Relaxed structures from a DFT study of Cl on Te's site in free-standing monolayer 2H-WTe2

They can include metastable forms and reference structures, such as a clean host or a free molecule. Learned potentials proposed many of the starting structures, and made any amorphous part.

A slab (ClTe71W36, charge +2, net moment 1 μB), relaxed in r2SCAN+rVV10:
108
Lattice="21.2283 0 0 -10.6142 18.3843 0 0 0 20" pbc="T T F"
Te 3.671 1.88 8.097
Te 7.216 1.956 8.077
Te 1.711 5.353 8.071
Te -0.024 8.288 8.135
Te 3.544 8.364 8.068
Te 10.656 2.034 8.222
Te 14.176 2.047 8.246
Te 17.689 2.027 8.195
Te 5.189 5.043 8.236
Te 8.822 5.083 8.207
Te 12.381 5.107 8.209
Te 15.925 5.09 8.245
Te -3.546 8.149 8.23
Te 7.047 8.163 8.195
Te 10.598 8.157 8.229
Te 14.146 8.159 8.247
Te -5.327 11.22 8.215
Te -1.797 11.248 8.236
Te 8.849 11.227 8.216
Te 12.373 11.224 8.229
Te 1.757 11.298 8.214
Te 5.329 11.284 8.218
Te -7.092 14.286 8.246
Te -3.538 14.271 8.219
Te 0.012 14.312 8.2
Te 3.546 14.327 8.215
Te 7.089 14.312 8.221
Te 10.603 14.291 8.243
Te -5.243 17.289 8.167
Te -1.732 17.324 8.228
Te 1.792 17.361 8.207
Te 8.844 17.371 8.23
Te -1.752 5.036 8.272
Te -8.896 17.368 8.258
Te 5.33 17.373 8.264
Te 0.191 2.158 8.52
W 5.523 2.795 9.95
W 3.106 3.866 9.859
W 3.422 6.485 9.941
W 7.088 -0.002 9.997
W 8.829 3.02 9.999
W 12.396 3.088 10.026
W 7.023 6.108 9.976
W 10.599 6.097 10.014
W 14.138 6.099 10.037
W 17.692 6.113 10.042
W -0.044 6.323 9.976
W -5.295 9.195 10.034
W -1.76 9.173 10.017
W 1.765 9.216 9.988
W 5.277 9.209 9.994
W 8.805 9.179 10.012
W 12.364 9.187 10.03
W -3.582 12.245 10.029
W 10.604 12.239 10.035
W 14.149 12.23 10.035
W -0.014 12.296 10.016
W 3.544 12.29 10.013
W 7.103 12.274 10.022
W -5.291 15.311 10.023
W -1.756 15.278 10.02
W 1.77 15.331 10.023
W 5.32 15.304 10.033
W 8.833 15.331 10.046
W 12.363 15.316 10.046
W -6.996 18.246 9.988
W 0.037 18.37 10.018
W 3.527 18.381 10.035
W 17.734 0.042 10.059
W 19.368 2.929 10.068
W 15.972 3.046 10.052
W 10.521 18.345 10.088
Te 5.149 5.025 11.64
Cl -0.244 1.883 11.677
Te 3.528 1.954 11.726
Te 1.696 5.204 11.736
Te 10.627 2.039 11.807
Te 14.149 2.045 11.828
Te -1.708 5.063 11.782
Te 8.786 5.083 11.786
Te 12.36 5.107 11.844
Te 15.921 5.1 11.843
Te 7.026 8.134 11.794
Te 10.581 8.149 11.81
Te -3.532 8.162 11.833
Te 14.143 8.162 11.822
Te -1.784 11.24 11.807
Te 8.836 11.21 11.831
Te 12.372 11.219 11.839
Te 1.761 11.271 11.797
Te 5.318 11.256 11.802
Te -7.076 14.286 11.825
Te -3.536 14.281 11.831
Te 0.009 14.307 11.839
Te 3.536 14.309 11.831
Te 7.074 14.288 11.846
Te 10.603 14.281 11.841
Te -5.252 17.328 11.839
Te -1.751 17.338 11.796
Te -8.845 17.378 11.825
Te 1.774 17.357 11.844
Te 5.312 17.36 11.821
Te 7.157 1.976 11.889
Te 17.646 2.017 11.932
Te 0.006 8.258 11.852
Te 3.525 8.301 11.882
Te -5.321 11.222 11.851
Te 8.806 17.32 11.902

A slab (ClTe71W36, charge +2, net moment 1 μB), relaxed in r2SCAN+rVV10:
108
Lattice="21.2283 0 0 -10.6142 18.3843 0 0 0 20" pbc="T T F"
Te -0.002 2.041 8.129
Te 3.533 2.058 8.224
Te 17.692 2.059 8.225
Te -1.784 5.099 8.231
Te 1.78 5.099 8.232
Te -0.002 8.166 8.243
Te -8.858 17.357 8.227
Te 8.855 17.358 8.227
Te 7.073 2.05 8.259
Te 10.612 2.044 8.265
Te 14.152 2.05 8.26
Te 5.309 5.107 8.253
Te 8.843 5.11 8.263
Te 12.381 5.111 8.263
Te 15.915 5.107 8.254
Te -3.541 8.168 8.257
Te 3.537 8.168 8.257
Te 7.078 8.171 8.266
Te 10.612 8.169 8.267
Te 14.146 8.171 8.266
Te -5.313 11.232 8.264
Te -1.774 11.232 8.259
Te 1.771 11.232 8.26
Te 5.31 11.232 8.264
Te 8.843 11.234 8.263
Te 12.382 11.234 8.263
Te -7.084 14.298 8.251
Te -3.541 14.3 8.26
Te -0.001 14.298 8.26
Te 3.538 14.3 8.26
Te 7.081 14.298 8.252
Te 10.613 14.293 8.26
Te -5.314 17.363 8.252
Te -1.773 17.367 8.255
Te 1.77 17.367 8.256
Te 5.311 17.364 8.252
W -0.001 0.048 9.995
W 3.507 0.023 10.028
W 17.718 0.024 10.029
W -1.725 3.035 9.997
W 1.722 3.035 9.996
W -0.003 6.101 10.029
W 7.067 0.005 10.055
W 14.158 0.005 10.056
W 5.283 3.063 10.054
W 8.841 3.071 10.064
W 12.383 3.071 10.064
W 15.94 3.063 10.055
W 3.536 6.117 10.054
W 7.069 6.125 10.065
W 10.612 6.125 10.068
W 14.155 6.125 10.065
W 17.688 6.117 10.055
W -1.764 9.18 10.055
W 1.76 9.18 10.055
W 5.303 9.185 10.064
W 8.847 9.195 10.068
W 12.378 9.195 10.068
W 15.921 9.184 10.064
W -0.002 12.249 10.059
W -7.08 12.265 10.064
W -3.544 12.256 10.061
W 3.542 12.256 10.061
W 7.077 12.265 10.064
W 10.612 12.251 10.065
W -8.85 15.334 10.054
W -5.323 15.317 10.055
W -1.77 15.328 10.059
W 1.767 15.328 10.059
W 5.32 15.318 10.055
W 8.848 15.334 10.054
W -0.002 18.378 10.061
Cl -0.001 2.04 11.469
Te 3.486 2.05 11.834
Te 17.739 2.05 11.835
Te -1.754 5.063 11.828
Te 1.75 5.063 11.827
Te -0.002 8.139 11.849
Te -8.875 17.402 11.83
Te -5.337 17.376 11.84
Te 5.334 17.377 11.841
Te 8.872 17.402 11.83
Te 7.06 2.045 11.856
Te 10.612 2.041 11.862
Te 14.163 2.046 11.857
Te 5.297 5.1 11.863
Te 8.839 5.107 11.87
Te 12.385 5.107 11.87
Te 15.927 5.1 11.864
Te -3.532 8.16 11.859
Te 3.528 8.159 11.859
Te 7.073 8.169 11.867
Te 10.612 8.169 11.871
Te 14.151 8.169 11.867
Te -5.31 11.234 11.863
Te -1.772 11.227 11.858
Te 1.768 11.227 11.857
Te 5.307 11.233 11.863
Te 8.842 11.239 11.869
Te 12.383 11.239 11.869
Te -7.087 14.31 11.864
Te -3.545 14.305 11.857
Te -0.002 14.298 11.858
Te 3.542 14.305 11.857
Te 7.084 14.311 11.864
Te 10.613 14.307 11.857
Te -1.779 17.367 11.862
Te 1.775 17.368 11.862

A slab (ClTe71W36, net moment 1 μB), relaxed in r2SCAN+rVV10:
108
Lattice="21.2283 0 0 -10.6142 18.3843 0 0 0 20" pbc="T T F"
Te 0.002 2.122 8.081
Te 7.065 2.045 8.303
Te 10.616 2.045 8.293
Te 14.167 2.046 8.303
Te 3.521 2.059 8.263
Te 17.711 2.059 8.262
Te -1.783 5.118 8.272
Te 1.787 5.118 8.272
Te 5.308 5.111 8.283
Te 8.847 5.106 8.305
Te 12.386 5.106 8.305
Te 15.924 5.112 8.284
Te -3.538 8.18 8.291
Te 0.002 8.184 8.273
Te 3.541 8.18 8.29
Te 7.078 8.168 8.304
Te 10.616 8.166 8.295
Te 14.155 8.168 8.306
Te -5.306 11.232 8.294
Te -1.767 11.241 8.296
Te 1.771 11.241 8.295
Te 5.31 11.232 8.293
Te 8.843 11.225 8.313
Te 12.39 11.225 8.314
Te -7.068 14.284 8.268
Te -3.544 14.304 8.309
Te 0.002 14.304 8.286
Te 3.548 14.304 8.308
Te 7.072 14.284 8.266
Te 10.616 14.261 8.263
Te -8.902 17.34 8.332
Te 8.906 17.341 8.332
Te -5.321 17.364 8.27
Te -1.771 17.368 8.296
Te 1.775 17.368 8.295
Te 5.325 17.364 8.269
W 0.002 0.264 10.021
W -1.681 3.04 10.023
W 1.684 3.041 10.023
W 3.534 0.021 10.058
W 10.616 0.009 10.094
W 17.698 0.022 10.057
W 5.274 3.078 10.085
W 8.848 3.06 10.096
W 12.384 3.061 10.097
W 15.959 3.078 10.085
W 0.002 6.129 10.058
W 3.548 6.133 10.085
W 7.065 6.119 10.098
W 10.616 6.134 10.102
W 14.167 6.119 10.099
W 17.684 6.134 10.086
W -5.299 9.194 10.098
W -1.76 9.187 10.087
W 1.764 9.187 10.087
W 5.303 9.193 10.096
W 8.853 9.174 10.102
W 12.379 9.174 10.103
W -3.542 12.247 10.095
W 3.546 12.247 10.094
W -7.055 12.269 10.098
W 0.002 12.268 10.092
W 7.059 12.269 10.096
W 10.616 12.262 10.099
W 8.852 15.214 10.085
W 12.38 15.215 10.085
W -5.339 15.335 10.087
W -1.758 15.325 10.092
W 1.761 15.325 10.091
W 5.343 15.335 10.086
W -3.561 18.375 10.086
W 3.564 18.375 10.086
Cl 0.002 2.141 11.597
Te -1.751 5.08 11.844
Te 1.755 5.08 11.844
Te -8.913 17.386 11.792
Te 8.916 17.386 11.792
Te 3.471 2.05 11.854
Te 7.052 2.041 11.876
Te 10.616 2.042 11.899
Te 14.18 2.041 11.876
Te 17.761 2.05 11.854
Te 5.295 5.103 11.898
Te 8.842 5.102 11.894
Te 12.39 5.102 11.895
Te 15.937 5.103 11.898
Te -3.527 8.171 11.891
Te 0.002 8.155 11.882
Te 3.531 8.171 11.89
Te 7.072 8.166 11.894
Te 10.616 8.165 11.911
Te 14.16 8.166 11.895
Te -5.303 11.234 11.901
Te -1.764 11.234 11.887
Te 1.769 11.234 11.887
Te 5.307 11.233 11.899
Te 8.841 11.231 11.886
Te 12.391 11.231 11.887
Te -7.071 14.299 11.914
Te -3.548 14.31 11.874
Te 0.002 14.304 11.898
Te 3.552 14.31 11.873
Te 7.074 14.299 11.913
Te 10.616 14.275 11.919
Te -5.346 17.379 11.884
Te -1.778 17.369 11.886
Te 1.782 17.369 11.886
Te 5.35 17.379 11.884

A slab (ClTe71W36, net moment 1 μB), relaxed in r2SCAN+rVV10:
108
Lattice="21.2283 0 0 -10.6142 18.3843 0 0 0 20" pbc="T T F"
Te -0.072 2.001 8.084
Te 7.085 2.042 8.266
Te 10.612 2.043 8.288
Te 14.142 2.039 8.288
Te 3.52 2.101 8.333
Te 17.672 2.05 8.276
Te -1.778 5.08 8.264
Te 1.811 5.066 8.332
Te 5.332 5.121 8.261
Te 8.849 5.104 8.308
Te 12.382 5.105 8.3
Te 15.915 5.102 8.279
Te -3.536 8.157 8.299
Te 0.004 8.155 8.266
Te 3.543 8.18 8.265
Te 7.076 8.175 8.309
Te 10.614 8.17 8.287
Te 14.15 8.168 8.297
Te -5.311 11.233 8.286
Te -1.773 11.229 8.291
Te 1.767 11.225 8.305
Te 5.307 11.233 8.288
Te 8.844 11.234 8.299
Te 12.381 11.233 8.299
Te -7.087 14.307 8.299
Te -3.547 14.3 8.292
Te -0.005 14.297 8.281
Te 3.532 14.296 8.292
Te 7.067 14.292 8.289
Te 10.607 14.294 8.28
Te 8.842 17.343 8.274
Te -8.873 17.367 8.265
Te -5.321 17.375 8.268
Te -1.78 17.366 8.304
Te 1.763 17.36 8.294
Te 5.296 17.357 8.272
W -0.026 0.084 10.027
W 1.536 2.933 10.024
W -1.707 3 10.026
W 7.042 0.018 10.084
W 10.616 0.009 10.091
W 8.839 3.039 10.093
W 5.387 3.118 10.084
W 12.38 3.055 10.093
W 15.909 3.069 10.085
W -0.02 6.113 10.058
W 7.065 6.121 10.094
W 10.621 6.14 10.095
W 14.163 6.12 10.092
W 17.69 6.09 10.083
W 3.625 6.172 10.084
W -5.308 9.194 10.09
W -1.751 9.176 10.083
W 1.769 9.155 10.084
W 5.282 9.2 10.093
W 8.86 9.192 10.095
W 12.375 9.185 10.094
W -7.074 12.255 10.091
W -3.549 12.25 10.088
W -0.011 12.263 10.087
W 3.548 12.255 10.091
W 7.069 12.257 10.093
W 10.612 12.268 10.093
W -5.314 15.344 10.083
W -1.769 15.309 10.087
W 1.758 15.313 10.089
W 5.306 15.329 10.086
W 8.844 15.308 10.085
W 12.35 15.337 10.084
W -7.102 18.376 10.058
W 3.545 18.381 10.086
W 7.075 18.382 10.059
Cl -0.087 1.993 11.601
Te 17.717 2.043 11.845
Te 3.478 2.089 11.794
Te 1.778 5.036 11.795
Te 8.859 17.385 11.846
Te 7.073 2.037 11.91
Te 10.612 2.041 11.897
Te 14.152 2.035 11.888
Te -1.746 5.046 11.855
Te 5.322 5.116 11.916
Te 8.847 5.101 11.881
Te 12.386 5.103 11.888
Te 15.926 5.097 11.896
Te 0.003 8.13 11.883
Te -3.528 8.15 11.871
Te 3.532 8.173 11.91
Te 7.073 8.175 11.88
Te 10.615 8.17 11.904
Te 14.155 8.168 11.888
Te -5.308 11.234 11.893
Te -1.771 11.223 11.881
Te 1.764 11.22 11.869
Te 5.305 11.234 11.897
Te 8.844 11.238 11.889
Te 12.382 11.237 11.887
Te -7.089 14.317 11.873
Te -3.55 14.303 11.881
Te -0.006 14.296 11.894
Te 3.535 14.301 11.884
Te 7.07 14.303 11.887
Te 10.608 14.306 11.896
Te -8.889 17.413 11.854
Te -5.344 17.387 11.883
Te -1.787 17.366 11.87
Te 1.769 17.36 11.883
Te 5.319 17.37 11.882

A slab (ClTe71W36, net moment 1 μB), relaxed in r2SCAN+rVV10:
108
Lattice="21.2283 0 0 -10.6142 18.3843 0 0 0 20" pbc="T T F"
Te -0.001 2.045 8.138
Te 3.54 2.055 8.219
Te 17.688 2.055 8.218
Te -1.781 5.102 8.225
Te 1.782 5.102 8.226
Te -8.853 17.354 8.231
Te 8.853 17.354 8.233
Te 7.075 2.047 8.26
Te 10.615 2.045 8.265
Te 14.154 2.047 8.261
Te 5.312 5.111 8.26
Te 8.848 5.11 8.263
Te 12.382 5.109 8.262
Te 15.917 5.111 8.261
Te -3.542 8.171 8.255
Te 0.001 8.17 8.255
Te 3.543 8.171 8.255
Te 7.079 8.171 8.264
Te 10.615 8.17 8.27
Te 14.15 8.171 8.264
Te -5.308 11.233 8.267
Te -1.77 11.235 8.257
Te 1.77 11.235 8.257
Te 5.309 11.233 8.267
Te 8.847 11.231 8.268
Te 12.382 11.231 8.267
Te -7.081 14.296 8.261
Te -3.539 14.298 8.258
Te 0 14.299 8.262
Te 3.539 14.297 8.258
Te 7.08 14.295 8.259
Te 10.614 14.29 8.254
Te -5.309 17.363 8.252
Te -1.769 17.364 8.257
Te 1.769 17.364 8.256
Te 5.309 17.363 8.252
W 0.002 0.042 9.99
W 3.514 0.025 10.024
W 17.712 0.028 10.024
W -1.744 3.045 9.989
W 1.743 3.044 9.989
W 5.285 3.061 10.049
W 15.945 3.06 10.049
W -3.526 6.121 10.049
W -0.001 6.092 10.024
W 3.528 6.121 10.049
W 7.071 0 10.05
W 14.157 0 10.05
W 8.842 3.07 10.059
W 12.387 3.071 10.059
W 7.079 6.129 10.061
W 10.615 6.125 10.064
W 14.149 6.129 10.06
W -1.774 9.187 10.051
W 1.775 9.187 10.051
W 5.307 9.184 10.06
W 8.844 9.19 10.066
W 12.385 9.19 10.066
W 15.922 9.185 10.06
W -3.536 12.257 10.058
W 0 12.25 10.055
W 3.535 12.256 10.058
W 7.08 12.257 10.061
W 10.615 12.26 10.062
W 14.148 12.256 10.061
W -5.311 15.322 10.051
W -1.774 15.323 10.055
W 1.774 15.324 10.055
W 5.313 15.321 10.051
W 8.855 15.324 10.051
W 12.372 15.327 10.051
W 0 18.382 10.057
Cl -0.001 2.046 11.443
Te 3.492 2.049 11.828
Te 7.062 2.043 11.845
Te 14.166 2.043 11.845
Te 17.736 2.049 11.829
Te -1.751 5.064 11.822
Te 1.752 5.064 11.821
Te 5.299 5.103 11.846
Te 15.93 5.103 11.845
Te 0 8.142 11.829
Te -7.083 14.309 11.849
Te 0 14.299 11.848
Te -8.871 17.4 11.818
Te -5.332 17.377 11.832
Te 5.332 17.377 11.832
Te 8.872 17.4 11.815
Te 10.615 2.043 11.852
Te 8.843 5.105 11.861
Te 12.386 5.105 11.862
Te -3.532 8.161 11.852
Te 3.532 8.161 11.852
Te 7.074 8.168 11.862
Te 10.615 8.169 11.862
Te 14.155 8.169 11.861
Te -5.305 11.234 11.854
Te -1.767 11.229 11.852
Te 1.768 11.228 11.853
Te 5.306 11.234 11.854
Te 8.846 11.236 11.86
Te 12.383 11.236 11.861
Te -3.543 14.303 11.852
Te 3.542 14.303 11.852
Te 7.083 14.308 11.85
Te 10.614 14.306 11.856
Te -1.775 17.365 11.852
Te 1.775 17.365 11.852

A slab (ClTe71W36, net moment 1 μB), relaxed in r2SCAN+rVV10:
108
Lattice="21.2283 0 0 -10.6142 18.3843 0 0 0 20" pbc="T T F"
Te -0.007 2.044 8.04
Te 7.074 2.046 8.334
Te 10.616 2.048 8.329
Te 14.158 2.045 8.337
Te 3.514 2.08 8.343
Te 17.716 2.074 8.339
Te -1.782 5.071 8.336
Te 1.789 5.066 8.346
Te 5.32 5.114 8.307
Te 15.915 5.112 8.308
Te -3.536 8.166 8.338
Te 0.003 8.16 8.3
Te 3.54 8.169 8.333
Te 10.616 8.172 8.333
Te -5.309 11.234 8.329
Te -1.769 11.23 8.341
Te 1.771 11.23 8.343
Te 5.312 11.234 8.329
Te -7.079 14.303 8.336
Te -3.542 14.302 8.342
Te 0.001 14.3 8.32
Te 3.544 14.301 8.343
Te 7.08 14.301 8.335
Te 10.615 14.29 8.308
Te -8.885 17.37 8.339
Te -5.316 17.371 8.3
Te -1.772 17.368 8.343
Te 1.774 17.367 8.342
Te 5.317 17.368 8.3
Te 8.889 17.369 8.344
Te 8.848 5.109 8.352
Te 12.385 5.109 8.352
Te 7.079 8.172 8.353
Te 14.153 8.171 8.351
Te 8.847 11.235 8.352
Te 12.384 11.235 8.352
W 3.536 0.002 10.098
W 10.616 0.017 10.134
W 17.692 0.002 10.099
W 0.005 0.236 10.063
W 1.56 2.94 10.062
W -1.574 2.955 10.063
W 5.325 3.109 10.127
W 8.85 3.053 10.138
W 12.381 3.054 10.139
W 15.914 3.104 10.128
W -0.001 6.127 10.098
W 3.587 6.124 10.127
W 7.058 6.118 10.141
W 10.617 6.144 10.145
W 14.175 6.117 10.141
W 17.655 6.113 10.128
W -5.299 9.202 10.138
W -1.745 9.169 10.127
W 1.752 9.166 10.127
W 5.299 9.203 10.138
W 8.86 9.186 10.145
W 12.373 9.185 10.145
W -3.55 12.248 10.134
W 3.554 12.249 10.134
W -7.063 12.26 10.138
W 0 12.269 10.131
W 7.065 12.26 10.139
W 10.615 12.281 10.141
W -1.757 15.315 10.131
W 1.76 15.315 10.131
W 8.874 15.287 10.128
W 12.353 15.292 10.127
W -5.318 15.352 10.127
W 5.321 15.351 10.127
W -3.569 18.382 10.127
W 3.571 18.379 10.127
Cl -0.009 2.044 11.769
Te 7.061 2.04 11.929
Te 10.616 2.043 11.946
Te 14.17 2.039 11.926
Te 3.469 2.065 11.863
Te 17.761 2.061 11.866
Te -1.747 5.039 11.869
Te 1.755 5.034 11.859
Te 8.844 5.104 11.932
Te 12.39 5.104 11.932
Te 0.003 8.132 11.935
Te -3.524 8.159 11.925
Te 3.528 8.161 11.93
Te 7.073 8.171 11.932
Te 14.159 8.17 11.933
Te -5.305 11.236 11.945
Te -1.766 11.225 11.92
Te 1.768 11.224 11.918
Te 5.308 11.236 11.946
Te 8.845 11.242 11.932
Te 12.386 11.241 11.932
Te -7.08 14.317 11.927
Te -3.546 14.307 11.919
Te 0.001 14.299 11.941
Te 3.548 14.307 11.919
Te 7.081 14.315 11.929
Te -8.896 17.416 11.866
Te -5.34 17.385 11.934
Te -1.779 17.368 11.918
Te 1.781 17.367 11.919
Te 5.341 17.382 11.935
Te 8.9 17.414 11.862
Te 5.307 5.107 11.96
Te 15.928 5.104 11.958
Te 10.616 8.172 11.958
Te 10.615 14.305 11.959

A slab (ClTe71W36, net moment 1 μB), relaxed in r2SCAN+rVV10:
108
Lattice="21.2283 0 0 -10.6142 18.3843 0 0 0 20" pbc="T T F"
Te 0 2.045 8.132
Te 3.541 2.056 8.225
Te 17.688 2.057 8.224
Te -1.782 5.102 8.228
Te 1.782 5.103 8.233
Te -8.855 17.353 8.233
Te 8.855 17.353 8.237
Te 7.076 2.048 8.265
Te 10.615 2.046 8.267
Te 14.152 2.048 8.263
Te 5.313 5.112 8.259
Te 8.848 5.11 8.268
Te 12.381 5.11 8.268
Te 15.916 5.111 8.263
Te -3.542 8.17 8.259
Te 0 8.171 8.253
Te 3.543 8.171 8.257
Te 7.08 8.171 8.27
Te 10.615 8.17 8.271
Te 14.149 8.171 8.268
Te -5.309 11.233 8.268
Te -1.77 11.235 8.261
Te 1.77 11.235 8.261
Te 5.309 11.233 8.268
Te 8.847 11.231 8.27
Te 12.382 11.231 8.27
Te -7.08 14.296 8.263
Te -3.539 14.298 8.261
Te 0 14.299 8.263
Te 3.539 14.298 8.261
Te 7.079 14.295 8.26
Te 10.614 14.29 8.254
Te -5.309 17.364 8.251
Te -1.768 17.365 8.261
Te 1.769 17.365 8.261
Te 5.309 17.363 8.252
W 3.515 0.021 10.025
W 17.711 0.024 10.025
W 0.002 0.051 9.991
W -1.736 3.042 9.991
W 1.735 3.038 9.991
W -0.005 6.099 10.025
W 7.069 0 10.053
W 10.614 0.001 10.06
W 14.16 0.002 10.053
W 5.287 3.066 10.052
W 8.844 3.069 10.063
W 12.387 3.068 10.063
W 15.941 3.061 10.052
W -3.527 6.12 10.052
W 3.535 6.123 10.051
W 7.076 6.126 10.064
W 10.615 6.128 10.069
W 14.15 6.129 10.065
W -1.771 9.186 10.053
W 1.773 9.185 10.053
W 5.305 9.187 10.063
W 8.847 9.191 10.069
W 12.383 9.19 10.069
W 15.922 9.186 10.063
W -3.537 12.256 10.06
W 0 12.253 10.057
W 3.538 12.257 10.06
W 7.079 12.259 10.063
W 10.615 12.262 10.064
W 14.149 12.257 10.063
W -5.312 15.325 10.053
W -1.771 15.323 10.058
W 1.772 15.322 10.058
W 5.314 15.322 10.053
W 8.855 15.321 10.052
W 12.37 15.325 10.052
Cl -0.001 2.048 11.453
Te 3.491 2.049 11.826
Te 7.063 2.043 11.848
Te 17.738 2.049 11.828
Te -1.751 5.063 11.823
Te 1.752 5.064 11.817
Te 0.001 8.143 11.834
Te -7.082 14.31 11.85
Te -8.873 17.4 11.818
Te -5.333 17.378 11.837
Te 5.333 17.377 11.836
Te 8.874 17.399 11.814
Te 10.615 2.043 11.858
Te 14.166 2.043 11.85
Te 5.299 5.104 11.853
Te 8.843 5.106 11.865
Te 12.386 5.105 11.865
Te 15.93 5.103 11.85
Te -3.531 8.161 11.853
Te 3.532 8.161 11.855
Te 7.074 8.169 11.862
Te 10.615 8.17 11.868
Te 14.155 8.17 11.864
Te -5.306 11.235 11.857
Te -1.767 11.228 11.853
Te 1.768 11.229 11.853
Te 5.306 11.235 11.857
Te 8.846 11.238 11.862
Te 12.383 11.237 11.862
Te -3.543 14.303 11.853
Te 0 14.299 11.853
Te 3.543 14.304 11.853
Te 7.082 14.309 11.853
Te 10.614 14.306 11.859
Te -1.775 17.366 11.854
Te 1.776 17.366 11.853

A slab (ClTe71W36, charge +1), relaxed in r2SCAN+rVV10:
108
Lattice="21.2283 0 0 -10.6142 18.3843 0 0 0 20" pbc="T T F"
Te 0 2.044 8.132
Te 3.536 2.056 8.233
Te 17.692 2.056 8.237
Te -1.78 5.101 8.234
Te 1.781 5.1 8.234
Te -8.858 17.356 8.234
Te 8.857 17.356 8.234
Te 7.074 2.047 8.26
Te 10.615 2.046 8.266
Te 14.155 2.047 8.261
Te 5.311 5.109 8.258
Te 8.847 5.109 8.265
Te 12.383 5.108 8.266
Te 15.919 5.109 8.259
Te -3.54 8.169 8.259
Te 0.001 8.17 8.25
Te 3.542 8.168 8.26
Te 7.079 8.17 8.266
Te 10.615 8.169 8.267
Te 14.151 8.17 8.265
Te -5.31 11.234 8.265
Te -1.77 11.235 8.259
Te 1.771 11.235 8.26
Te 5.31 11.233 8.265
Te 8.846 11.232 8.265
Te 12.382 11.231 8.265
Te -7.081 14.297 8.258
Te -3.541 14.3 8.26
Te 0 14.301 8.261
Te 3.541 14.3 8.261
Te 7.08 14.297 8.261
Te 10.614 14.293 8.258
Te -5.311 17.364 8.251
Te -1.77 17.367 8.26
Te 1.771 17.367 8.262
Te 5.31 17.364 8.252
W 3.512 0.016 10.03
W 17.716 0.014 10.032
W -0.002 0.054 10
W -1.721 3.038 10
W 1.723 3.037 9.999
W 0.001 6.1 10.031
W 7.067 0.004 10.056
W 10.614 0.002 10.062
W 14.163 0.005 10.058
W 5.291 3.066 10.055
W 8.84 3.067 10.064
W 12.389 3.066 10.065
W 15.937 3.067 10.057
W -3.532 6.117 10.056
W 3.533 6.116 10.056
W 7.075 6.126 10.065
W 10.614 6.128 10.067
W 14.156 6.127 10.065
W -5.306 9.187 10.063
W -1.768 9.184 10.055
W 1.77 9.184 10.055
W 5.307 9.187 10.064
W 8.847 9.191 10.067
W 12.384 9.19 10.067
W -3.539 12.257 10.06
W 0 12.254 10.059
W 3.54 12.256 10.062
W 7.081 12.257 10.064
W 10.614 12.257 10.064
W 14.147 12.259 10.063
W -5.318 15.324 10.055
W -1.773 15.324 10.059
W 1.773 15.323 10.06
W 5.315 15.326 10.057
W 8.855 15.332 10.057
W 12.375 15.331 10.055
Cl 0 2.042 11.473
Te 3.492 2.049 11.83
Te 17.738 2.049 11.83
Te -1.749 5.066 11.83
Te 1.751 5.065 11.83
Te 0.001 8.145 11.844
Te -8.875 17.4 11.829
Te -5.333 17.376 11.843
Te 5.332 17.377 11.847
Te 8.875 17.4 11.831
Te 7.063 2.043 11.857
Te 10.614 2.044 11.862
Te 14.165 2.044 11.859
Te 5.301 5.103 11.861
Te 8.843 5.106 11.867
Te 12.386 5.106 11.866
Te 15.929 5.105 11.862
Te -3.531 8.162 11.857
Te 3.533 8.161 11.858
Te 7.075 8.169 11.866
Te 10.615 8.17 11.868
Te 14.155 8.17 11.866
Te -5.307 11.235 11.86
Te -1.768 11.23 11.857
Te 1.768 11.23 11.857
Te 5.308 11.234 11.862
Te 8.846 11.235 11.867
Te 12.383 11.236 11.865
Te -7.083 14.308 11.858
Te -3.544 14.304 11.857
Te -0.001 14.301 11.857
Te 3.544 14.303 11.859
Te 7.083 14.308 11.858
Te 10.615 14.304 11.861
Te -1.776 17.367 11.858
Te 1.776 17.367 11.858
